Relaxed structures from a DFT study of Al on Ir's site at the 1/2⟨110⟩ edge dislocation in Ir (Fm-3m)

They can include metastable forms and reference structures, such as a clean host or a free molecule. Learned potentials proposed many of the starting structures, and made any amorphous part.

The defect in the dipole's cell (AlIr743), relaxed in PBEsol with the first 504 atoms held:
744
Lattice="42.242 0 0 0.0701 26.5451 2.3458 0 0 9.383" pbc="T T T"
Ir 19.674 1.133 0.743
Ir 2.668 1.22 0.73
Ir 16.853 1.278 0.72
Ir 5.489 1.352 0.706
Ir 8.315 1.439 0.677
Ir 11.181 1.449 0.669
Ir 14.026 1.4 0.69
Ir 28.224 7.383 0.734
Ir 30.926 7.353 0.733
Ir 33.63 7.372 0.733
Ir 36.332 7.435 0.734
Ir 25.526 7.457 0.736
Ir 39.026 7.532 0.736
Ir 22.84 7.565 0.741
Ir 41.702 7.654 0.747
Ir 36.507 0.834 0.788
Ir 22.484 0.992 0.763
Ir 39.303 0.955 0.769
Ir 42.103 1.085 0.75
Ir 20.177 7.7 0.76
Ir 2.107 7.796 0.775
Ir 17.555 7.863 0.803
Ir 4.707 7.96 0.83
Ir 7.276 8.044 0.896
Ir 9.841 8.022 0.949
Ir 12.414 8.031 0.931
Ir 14.977 8.009 0.867
Ir 6.8 3.602 1.431
Ir 9.733 3.622 1.377
Ir 12.665 3.618 1.392
Ir 26.747 3.003 1.547
Ir 23.969 3.109 1.533
Ir 37.836 3.08 1.538
Ir 21.181 3.238 1.515
Ir 40.616 3.198 1.523
Ir 1.162 3.329 1.503
Ir 18.383 3.382 1.49
Ir 3.962 3.468 1.474
Ir 15.565 3.534 1.456
Ir 37.622 9.698 1.511
Ir 40.283 9.813 1.522
Ir 0.686 9.95 1.541
Ir 21.604 9.854 1.529
Ir 29.52 2.937 1.554
Ir 32.292 2.931 1.555
Ir 35.063 2.984 1.55
Ir 18.97 10.005 1.554
Ir 3.313 10.1 1.57
Ir 5.931 10.223 1.606
Ir 13.737 10.248 1.623
Ir 16.351 10.158 1.589
Ir 8.541 10.271 1.633
Ir 11.137 10.272 1.638
Ir 0.492 16.664 1.564
Ir 3.149 16.787 1.577
Ir 16.514 16.827 1.579
Ir 5.818 16.881 1.584
Ir 8.494 16.936 1.588
Ir 11.169 16.945 1.59
Ir 13.844 16.908 1.586
Ir 8.284 5.759 2.011
Ir 11.192 5.761 1.983
Ir 14.15 5.728 2.069
Ir 17.116 5.632 2.23
Ir 5.264 5.703 2.182
Ir 30.916 5.138 2.314
Ir 25.435 5.249 2.306
Ir 28.178 5.171 2.312
Ir 33.652 5.159 2.313
Ir 36.393 5.227 2.308
Ir 39.138 5.327 2.3
Ir 22.684 5.359 2.296
Ir 41.892 5.447 2.288
Ir 19.923 5.49 2.277
Ir 2.424 5.579 2.26
Ir 38.904 11.98 2.296
Ir 41.544 12.115 2.315
Ir 20.355 12.164 2.323
Ir 1.937 12.261 2.339
Ir 41.312 18.822 2.337
Ir 21.048 25.434 2.341
Ir 40.864 25.39 2.347
Ir 1.424 25.523 2.329
Ir 4.221 25.648 2.309
Ir 18.241 25.573 2.321
Ir 7.017 25.749 2.291
Ir 15.44 25.696 2.301
Ir 9.823 25.798 2.282
Ir 12.638 25.779 2.285
Ir 17.726 12.317 2.352
Ir 4.569 12.395 2.368
Ir 15.094 12.433 2.383
Ir 7.204 12.476 2.398
Ir 9.835 12.503 2.415
Ir 12.462 12.49 2.409
Ir 1.739 18.95 2.353
Ir 17.926 18.993 2.353
Ir 4.428 19.056 2.357
Ir 7.128 19.131 2.358
Ir 15.235 19.091 2.356
Ir 9.832 19.166 2.358
Ir 12.534 19.152 2.358
Ir 6.901 1.404 3.036
Ir 12.611 1.437 3.022
Ir 9.741 1.451 3.015
Ir 37.904 0.892 3.124
Ir 40.702 1.019 3.105
Ir 21.08 1.062 3.099
Ir 1.263 1.153 3.086
Ir 18.266 1.205 3.077
Ir 4.078 1.289 3.065
Ir 15.44 1.345 3.052
Ir 26.874 7.415 3.08
Ir 29.575 7.362 3.079
Ir 32.278 7.357 3.079
Ir 34.981 7.399 3.079
Ir 24.181 7.507 3.083
Ir 37.68 7.48 3.08
Ir 21.505 7.63 3.094
Ir 40.367 7.59 3.086
Ir 0.788 7.722 3.104
Ir 18.86 7.777 3.123
Ir 3.413 7.877 3.145
Ir 40.161 14.284 3.102
Ir 0.554 14.429 3.126
Ir 19.109 14.479 3.132
Ir 3.196 14.561 3.144
Ir 16.465 14.604 3.149
Ir 0.226 21.094 3.146
Ir 2.979 21.211 3.135
Ir 5.723 21.307 3.128
Ir 13.938 21.339 3.125
Ir 16.682 21.254 3.132
Ir 8.463 21.368 3.123
Ir 11.2 21.38 3.123
Ir 16.264 7.949 3.179
Ir 5.994 8.019 3.209
Ir 13.695 8.034 3.247
Ir 5.849 14.661 3.157
Ir 8.505 14.715 3.168
Ir 11.159 14.723 3.171
Ir 13.813 14.687 3.163
Ir 8.557 8.041 3.273
Ir 11.129 8.018 3.297
Ir 8.262 3.624 3.741
Ir 11.193 3.619 3.722
Ir 19.783 3.308 3.849
Ir 2.56 3.398 3.836
Ir 5.374 3.54 3.803
Ir 16.979 3.456 3.82
Ir 14.134 3.597 3.773
Ir 30.906 2.926 3.9
Ir 28.134 2.964 3.897
Ir 33.677 2.951 3.899
Ir 36.449 3.028 3.89
Ir 25.36 3.052 3.886
Ir 39.225 3.137 3.877
Ir 22.576 3.172 3.871
Ir 42.009 3.262 3.859
Ir 36.286 9.652 3.853
Ir 22.928 9.787 3.867
Ir 38.954 9.752 3.861
Ir 20.285 9.927 3.886
Ir 41.608 9.879 3.876
Ir 2.001 10.024 3.9
Ir 17.659 10.085 3.916
Ir 4.623 10.17 3.934
Ir 41.413 16.594 3.9
Ir 1.818 16.728 3.917
Ir 4.482 16.838 3.927
Ir 17.845 16.773 3.92
Ir 7.156 16.914 3.933
Ir 9.832 16.946 3.935
Ir 12.507 16.933 3.934
Ir 15.18 16.873 3.929
Ir 40.962 23.214 3.93
Ir 1.507 23.342 3.911
Ir 18.154 23.39 3.906
Ir 4.286 23.459 3.897
Ir 7.058 23.548 3.886
Ir 15.374 23.501 3.892
Ir 9.83 23.593 3.882
Ir 12.601 23.575 3.884
Ir 15.043 10.213 3.953
Ir 7.238 10.257 3.968
Ir 9.84 10.274 3.984
Ir 12.435 10.265 3.979
Ir 9.744 5.763 4.33
Ir 6.777 5.737 4.43
Ir 12.648 5.752 4.35
Ir 15.676 5.691 4.517
Ir 24.061 5.301 4.647
Ir 37.765 5.274 4.65
Ir 21.305 5.423 4.634
Ir 40.514 5.385 4.641
Ir 1.031 5.513 4.623
Ir 3.833 5.646 4.58
Ir 18.526 5.561 4.604
Ir 5.619 25.703 4.646
Ir 14.04 25.745 4.637
Ir 8.418 25.781 4.63
Ir 11.232 25.798 4.628
Ir 29.547 5.148 4.66
Ir 32.284 5.142 4.66
Ir 26.807 5.205 4.655
Ir 35.022 5.188 4.657
Ir 40.225 12.045 4.651
Ir 0.62 12.187 4.672
Ir 19.04 12.241 4.683
Ir 3.253 12.332 4.699
Ir 5.886 12.443 4.729
Ir 16.41 12.382 4.713
Ir 13.778 12.468 4.744
Ir 0.401 18.888 4.692
Ir 3.081 19.006 4.701
Ir 16.582 19.046 4.701
Ir 5.777 19.098 4.703
Ir 13.885 19.127 4.703
Ir 8.48 19.154 4.704
Ir 11.183 19.165 4.704
Ir 39.46 25.323 4.703
Ir 19.644 25.504 4.677
Ir 42.266 25.457 4.684
Ir 2.823 25.587 4.665
Ir 16.84 25.638 4.656
Ir 8.52 12.495 4.755
Ir 11.148 12.501 4.761
Ir 19.675 1.132 5.434
Ir 42.103 1.085 5.442
Ir 2.668 1.22 5.422
Ir 16.853 1.279 5.411
Ir 5.489 1.353 5.398
Ir 8.315 1.439 5.369
Ir 11.181 1.449 5.36
Ir 14.027 1.4 5.381
Ir 28.224 7.383 5.425
Ir 30.926 7.353 5.424
Ir 33.63 7.372 5.425
Ir 36.332 7.435 5.425
Ir 25.526 7.457 5.427
Ir 39.026 7.532 5.428
Ir 22.84 7.565 5.433
Ir 41.702 7.653 5.439
Ir 36.507 0.834 5.479
Ir 22.484 0.992 5.455
Ir 39.303 0.955 5.46
Ir 20.177 7.7 5.451
Ir 2.107 7.796 5.467
Ir 17.555 7.863 5.494
Ir 4.706 7.96 5.521
Ir 41.478 14.357 5.46
Ir 1.874 14.498 5.481
Ir 17.789 14.546 5.487
Ir 4.521 14.617 5.497
Ir 7.177 14.694 5.509
Ir 9.832 14.725 5.517
Ir 12.485 14.711 5.514
Ir 15.139 14.652 5.502
Ir 41.089 21.03 5.501
Ir 1.604 21.155 5.486
Ir 18.057 21.2 5.483
Ir 4.352 21.263 5.477
Ir 7.094 21.343 5.471
Ir 15.309 21.3 5.474
Ir 9.832 21.38 5.468
Ir 12.568 21.366 5.469
Ir 7.276 8.044 5.588
Ir 9.841 8.022 5.641
Ir 12.414 8.031 5.622
Ir 14.977 8.009 5.559
Ir 15.564 3.534 6.148
Ir 6.8 3.602 6.122
Ir 9.733 3.622 6.068
Ir 12.665 3.618 6.084
Ir 29.52 2.937 6.245
Ir 32.292 2.931 6.246
Ir 26.747 3.003 6.238
Ir 35.063 2.984 6.241
Ir 23.969 3.109 6.225
Ir 37.836 3.08 6.229
Ir 21.181 3.238 6.207
Ir 40.616 3.198 6.214
Ir 1.162 3.329 6.194
Ir 18.384 3.381 6.181
Ir 3.962 3.468 6.166
Ir 37.622 9.698 6.203
Ir 40.283 9.813 6.213
Ir 0.686 9.95 6.232
Ir 21.604 9.854 6.221
Ir 18.97 10.005 6.245
Ir 2.897 23.403 6.249
Ir 16.763 23.449 6.244
Ir 5.673 23.508 6.236
Ir 13.988 23.544 6.232
Ir 8.444 23.577 6.229
Ir 11.215 23.592 6.228
Ir 3.313 10.1 6.262
Ir 5.931 10.223 6.298
Ir 13.737 10.248 6.314
Ir 16.351 10.158 6.28
Ir 8.541 10.271 6.324
Ir 11.137 10.272 6.33
Ir 0.492 16.664 6.256
Ir 3.149 16.787 6.269
Ir 16.514 16.827 6.271
Ir 5.818 16.881 6.276
Ir 8.494 16.936 6.28
Ir 11.169 16.945 6.281
Ir 13.844 16.908 6.277
Ir 39.565 23.145 6.288
Ir 0.115 23.28 6.266
Ir 19.548 23.326 6.261
Ir 8.284 5.759 6.702
Ir 11.192 5.761 6.675
Ir 14.15 5.728 6.76
Ir 17.116 5.632 6.922
Ir 5.264 5.703 6.873
Ir 30.916 5.138 7.006
Ir 25.435 5.249 6.998
Ir 28.178 5.17 7.004
Ir 33.652 5.159 7.005
Ir 36.393 5.227 7
Ir 39.138 5.327 6.992
Ir 22.684 5.359 6.987
Ir 41.892 5.447 6.98
Ir 19.923 5.49 6.968
Ir 2.424 5.579 6.952
Ir 38.904 11.98 6.988
Ir 41.544 12.115 7.006
Ir 20.355 12.164 7.015
Ir 1.936 12.261 7.031
Ir 17.726 12.317 7.043
Ir 41.312 18.822 7.029
Ir 1.739 18.95 7.044
Ir 17.926 18.993 7.044
Ir 4.428 19.056 7.048
Ir 7.128 19.131 7.049
Ir 15.235 19.091 7.048
Ir 9.832 19.166 7.05
Ir 12.534 19.152 7.049
Ir 21.048 25.434 7.033
Ir 40.864 25.39 7.039
Ir 1.424 25.523 7.02
Ir 4.221 25.648 7.001
Ir 18.241 25.573 7.013
Ir 7.017 25.749 6.983
Ir 15.441 25.696 6.992
Ir 9.823 25.798 6.973
Ir 12.638 25.779 6.977
Ir 4.569 12.395 7.059
Ir 15.094 12.433 7.075
Ir 7.204 12.476 7.089
Ir 9.835 12.503 7.106
Ir 12.462 12.49 7.101
Ir 15.44 1.345 7.743
Ir 6.901 1.405 7.728
Ir 12.611 1.437 7.714
Ir 9.741 1.451 7.706
Ir 37.904 0.892 7.816
Ir 40.702 1.019 7.797
Ir 21.08 1.062 7.791
Ir 1.264 1.153 7.778
Ir 18.266 1.205 7.769
Ir 4.078 1.289 7.756
Ir 26.874 7.415 7.772
Ir 29.575 7.362 7.77
Ir 32.278 7.357 7.77
Ir 34.981 7.399 7.771
Ir 24.181 7.507 7.775
Ir 37.68 7.48 7.772
Ir 21.505 7.63 7.786
Ir 40.367 7.59 7.777
Ir 0.788 7.722 7.796
Ir 18.86 7.777 7.815
Ir 3.413 7.877 7.837
Ir 40.161 14.284 7.794
Ir 0.554 14.429 7.817
Ir 19.109 14.479 7.824
Ir 3.196 14.561 7.835
Ir 16.465 14.604 7.841
Ir 5.849 14.661 7.849
Ir 0.226 21.094 7.838
Ir 2.979 21.211 7.827
Ir 5.723 21.307 7.819
Ir 13.938 21.339 7.817
Ir 16.682 21.254 7.824
Ir 8.463 21.368 7.815
Ir 11.2 21.38 7.814
Ir 16.264 7.949 7.87
Ir 5.994 8.019 7.9
Ir 13.695 8.034 7.938
Ir 8.505 14.715 7.86
Ir 11.159 14.723 7.863
Ir 13.813 14.687 7.855
Ir 8.558 8.041 7.964
Ir 11.129 8.018 7.988
Ir 8.262 3.625 8.433
Ir 11.194 3.619 8.413
Ir 19.783 3.308 8.541
Ir 2.56 3.398 8.527
Ir 5.374 3.54 8.494
Ir 16.979 3.456 8.511
Ir 14.134 3.597 8.465
Ir 36.286 9.652 8.545
Ir 30.906 2.926 8.592
Ir 28.134 2.964 8.589
Ir 33.677 2.951 8.591
Ir 36.449 3.028 8.582
Ir 25.359 3.052 8.578
Ir 39.225 3.137 8.568
Ir 22.576 3.172 8.562
Ir 42.009 3.262 8.551
Ir 22.928 9.787 8.558
Ir 38.954 9.752 8.553
Ir 20.285 9.927 8.577
Ir 41.608 9.879 8.567
Ir 2.001 10.024 8.591
Ir 17.659 10.085 8.608
Ir 4.623 10.17 8.625
Ir 15.043 10.213 8.644
Ir 41.413 16.594 8.592
Ir 1.818 16.728 8.609
Ir 4.482 16.838 8.619
Ir 17.845 16.773 8.612
Ir 7.156 16.914 8.624
Ir 9.832 16.946 8.627
Ir 12.507 16.933 8.625
Ir 15.18 16.873 8.62
Ir 40.962 23.214 8.622
Ir 1.507 23.342 8.603
Ir 18.154 23.39 8.598
Ir 4.286 23.459 8.588
Ir 7.058 23.548 8.577
Ir 15.374 23.501 8.583
Ir 9.83 23.593 8.574
Ir 12.601 23.575 8.575
Ir 7.238 10.257 8.659
Ir 9.84 10.274 8.675
Ir 12.435 10.265 8.671
Ir 9.744 5.764 9.022
Ir 12.648 5.752 9.041
Ir 6.776 5.737 9.122
Ir 15.676 5.691 9.209
Ir 26.807 5.205 9.347
Ir 35.022 5.188 9.348
Ir 24.061 5.301 9.339
Ir 37.765 5.274 9.342
Ir 21.305 5.423 9.326
Ir 40.515 5.385 9.332
Ir 1.031 5.513 9.315
Ir 3.833 5.646 9.271
Ir 18.526 5.561 9.295
Ir 40.225 12.045 9.342
Ir 16.84 25.638 9.348
Ir 5.619 25.703 9.337
Ir 14.04 25.745 9.329
Ir 8.418 25.781 9.322
Ir 11.232 25.798 9.319
Ir 29.547 5.148 9.351
Ir 32.284 5.142 9.352
Ir 0.62 12.187 9.363
Ir 19.04 12.241 9.374
Ir 3.253 12.332 9.39
Ir 5.886 12.443 9.421
Ir 16.41 12.382 9.404
Ir 8.52 12.495 9.446
Ir 13.777 12.468 9.436
Ir 0.401 18.888 9.384
Ir 3.081 19.006 9.393
Ir 16.582 19.046 9.392
Ir 5.777 19.098 9.395
Ir 13.885 19.127 9.395
Ir 8.48 19.154 9.395
Ir 11.183 19.165 9.395
Ir 39.46 25.323 9.395
Ir 19.644 25.504 9.369
Ir 42.266 25.457 9.375
Ir 2.823 25.587 9.356
Ir 11.148 12.501 9.452
Ir 41.478 14.357 10.152
Ir 1.874 14.498 10.172
Ir 17.789 14.546 10.179
Ir 4.521 14.617 10.188
Ir 7.177 14.694 10.201
Ir 9.832 14.725 10.209
Ir 12.485 14.711 10.206
Ir 15.139 14.652 10.194
Ir 41.089 21.03 10.192
Ir 1.604 21.155 10.178
Ir 18.057 21.2 10.175
Ir 4.352 21.263 10.168
Ir 7.094 21.343 10.162
Ir 15.309 21.3 10.166
Ir 9.832 21.38 10.16
Ir 12.568 21.366 10.161
Ir 2.897 23.403 10.941
Ir 16.763 23.449 10.936
Ir 5.673 23.508 10.928
Ir 13.988 23.544 10.924
Ir 8.444 23.577 10.92
Ir 11.215 23.592 10.92
Ir 39.565 23.145 10.979
Ir 0.115 23.28 10.957
Ir 19.548 23.326 10.952
Ir 30.896 0.716 0.806
Ir 33.703 0.743 0.801
Ir 28.086 0.76 0.799
Ir 25.288 0.86 0.782
Ir 26.924 9.631 1.508
Ir 29.598 9.58 1.502
Ir 32.274 9.573 1.502
Ir 34.95 9.615 1.505
Ir 24.256 9.727 1.516
Ir 29.657 16.249 1.463
Ir 27.059 16.29 1.48
Ir 32.239 16.25 1.452
Ir 34.851 16.277 1.471
Ir 24.441 16.415 1.517
Ir 37.469 16.373 1.509
Ir 40.094 16.522 1.541
Ir 21.816 16.568 1.55
Ir 19.175 16.711 1.568
Ir 30.942 18.516 2.11
Ir 28.382 18.443 2.221
Ir 33.515 18.471 2.172
Ir 36.089 18.519 2.241
Ir 28.288 11.816 2.273
Ir 30.944 11.789 2.265
Ir 33.597 11.81 2.27
Ir 25.635 11.897 2.287
Ir 36.253 11.873 2.282
Ir 22.99 12.019 2.303
Ir 25.834 18.549 2.259
Ir 23.239 18.718 2.317
Ir 38.677 18.671 2.3
Ir 20.6 18.867 2.342
Ir 29.523 25.067 2.413
Ir 32.389 25.058 2.409
Ir 35.232 25.134 2.395
Ir 26.691 25.152 2.383
Ir 23.862 25.293 2.362
Ir 38.054 25.256 2.367
Ir 29.635 14.006 3.038
Ir 32.261 14.017 3.025
Ir 34.893 14.054 3.044
Ir 29.49 0.73 3.15
Ir 26.687 0.805 3.137
Ir 35.107 0.785 3.14
Ir 23.886 0.925 3.118
Ir 27.005 14.069 3.054
Ir 37.528 14.145 3.073
Ir 24.372 14.181 3.084
Ir 21.743 14.331 3.111
Ir 19.434 21.14 3.143
Ir 32.303 0.724 3.152
Ir 36.875 20.836 3.231
Ir 25.006 20.865 3.213
Ir 22.197 21.008 3.164
Ir 39.701 20.963 3.168
Ir 28.002 20.768 3.376
Ir 30.937 20.754 3.437
Ir 33.897 20.765 3.39
Ir 30.936 9.57 3.848
Ir 33.611 9.589 3.849
Ir 30.954 16.246 3.803
Ir 25.746 16.34 3.848
Ir 28.359 16.256 3.82
Ir 33.549 16.252 3.807
Ir 36.162 16.313 3.836
Ir 28.26 9.598 3.851
Ir 25.589 9.675 3.857
Ir 38.782 16.446 3.872
Ir 23.129 16.49 3.882
Ir 20.497 16.642 3.906
Ir 20.942 23.259 3.925
Ir 29.474 22.889 4.047
Ir 32.42 22.886 4.04
Ir 35.342 22.94 3.994
Ir 26.567 22.961 3.98
Ir 23.741 23.116 3.95
Ir 38.166 23.076 3.955
Ir 29.675 18.491 4.506
Ir 32.247 18.493 4.484
Ir 34.809 18.48 4.547
Ir 29.616 11.803 4.612
Ir 32.271 11.793 4.612
Ir 34.925 11.836 4.622
Ir 26.961 11.851 4.626
Ir 37.579 11.922 4.635
Ir 24.311 11.952 4.641
Ir 27.113 18.496 4.571
Ir 24.54 18.631 4.636
Ir 37.38 18.588 4.616
Ir 21.672 12.091 4.659
Ir 21.926 18.796 4.676
Ir 39.989 18.75 4.668
Ir 19.266 18.933 4.695
Ir 28.104 25.102 4.744
Ir 25.278 25.219 4.719
Ir 36.643 25.19 4.725
Ir 22.453 25.365 4.697
Ir 30.958 25.059 4.763
Ir 33.813 25.089 4.75
Ir 28.319 14.038 5.389
Ir 30.95 14.012 5.372
Ir 33.577 14.03 5.376
Ir 25.687 14.118 5.413
Ir 36.211 14.092 5.405
Ir 38.845 14.212 5.434
Ir 23.058 14.256 5.444
Ir 30.894 0.717 5.498
Ir 33.707 0.749 5.494
Ir 28.088 0.76 5.491
Ir 25.287 0.861 5.473
Ir 20.427 14.408 5.468
Ir 23.598 20.938 5.531
Ir 38.298 20.897 5.535
Ir 20.814 21.075 5.498
Ir 26.453 20.814 5.619
Ir 35.389 20.796 5.662
Ir 29.516 20.749 5.808
Ir 32.406 20.759 5.772
Ir 26.923 9.631 6.199
Ir 29.598 9.582 6.193
Ir 32.275 9.574 6.193
Ir 34.949 9.618 6.197
Ir 24.257 9.729 6.207
Ir 29.66 16.249 6.154
Ir 32.251 16.243 6.152
Ir 27.053 16.289 6.182
Ir 34.853 16.274 6.167
Ir 24.443 16.416 6.215
Ir 37.471 16.373 6.2
Ir 40.095 16.522 6.233
Ir 21.817 16.569 6.242
Ir 19.174 16.711 6.26
Ir 25.147 23.043 6.311
Ir 36.76 23.005 6.317
Ir 22.341 23.189 6.282
Ir 28.009 22.899 6.357
Ir 30.958 22.897 6.403
Ir 33.89 22.904 6.367
Ir 30.956 18.514 6.814
Ir 28.414 18.465 6.883
Ir 33.518 18.474 6.86
Ir 36.09 18.519 6.928
Ir 28.289 11.813 6.966
Ir 30.942 11.788 6.957
Ir 33.595 11.817 6.964
Ir 25.637 11.904 6.981
Ir 36.253 11.874 6.974
Ir 22.991 12.02 6.995
Ir 25.851 18.555 6.955
Ir 23.244 18.717 7.001
Ir 38.677 18.673 6.991
Ir 20.603 18.868 7.033
Ir 29.52 25.067 7.101
Ir 32.396 25.072 7.109
Ir 35.23 25.134 7.082
Ir 26.691 25.155 7.077
Ir 23.863 25.293 7.053
Ir 38.053 25.255 7.059
Ir 29.637 14.023 7.722
Ir 32.265 14.009 7.716
Ir 27.002 14.062 7.742
Ir 34.895 14.055 7.736
Ir 29.49 0.729 7.843
Ir 32.3 0.721 7.842
Ir 26.688 0.804 7.828
Ir 35.109 0.787 7.834
Ir 23.885 0.926 7.81
Ir 37.528 14.147 7.765
Ir 24.373 14.185 7.776
Ir 21.744 14.332 7.802
Ir 19.433 21.14 7.835
Ir 36.88 20.835 7.919
Ir 25.02 20.871 7.911
Ir 22.2 21.007 7.855
Ir 39.702 20.964 7.86
Ir 27.941 20.772 8.046
Ir 31.014 20.764 8.138
Ir 33.869 20.77 8.09
Ir 28.261 9.599 8.543
Ir 30.936 9.571 8.539
Ir 33.612 9.589 8.54
Ir 25.588 9.675 8.548
Ir 28.365 16.24 8.51
Ir 30.943 16.238 8.497
Ir 25.755 16.349 8.541
Ir 33.544 16.256 8.497
Ir 36.16 16.314 8.527
Ir 38.78 16.449 8.564
Ir 23.132 16.491 8.573
Ir 20.499 16.644 8.598
Ir 23.743 23.116 8.642
Ir 38.166 23.077 8.647
Ir 20.943 23.259 8.616
Ir 29.468 22.862 8.736
Ir 35.334 22.939 8.682
Ir 26.568 22.973 8.679
Ir 32.441 22.912 8.752
Al 29.681 18.545 9.155
Ir 32.202 18.483 9.186
Ir 34.795 18.485 9.237
Ir 29.615 11.803 9.305
Ir 32.269 11.793 9.305
Ir 34.925 11.836 9.314
Ir 26.961 11.85 9.319
Ir 37.579 11.922 9.326
Ir 24.31 11.952 9.332
Ir 21.671 12.09 9.35
Ir 27.175 18.491 9.277
Ir 24.556 18.636 9.325
Ir 37.365 18.589 9.308
Ir 21.944 18.797 9.368
Ir 39.985 18.751 9.359
Ir 19.272 18.934 9.386
Ir 28.109 25.099 9.436
Ir 33.823 25.097 9.446
Ir 25.273 25.223 9.411
Ir 36.642 25.189 9.415
Ir 22.453 25.364 9.388
Ir 30.947 25.057 9.45
Ir 28.322 14.038 10.079
Ir 30.948 14.013 10.063
Ir 33.575 14.032 10.069
Ir 25.689 14.118 10.105
Ir 36.21 14.094 10.097
Ir 38.844 14.213 10.125
Ir 23.059 14.256 10.135
Ir 20.427 14.407 10.159
Ir 23.597 20.938 10.22
Ir 38.297 20.896 10.227
Ir 20.813 21.074 10.188
Ir 26.451 20.81 10.316
Ir 35.414 20.793 10.337
Ir 29.47 20.719 10.452
Ir 32.413 20.755 10.477
Ir 28.004 22.903 11.048
Ir 25.146 23.041 11.004
Ir 36.76 23.008 11.007
Ir 22.341 23.189 10.974
Ir 30.935 22.885 11.081
Ir 33.908 22.897 11.063
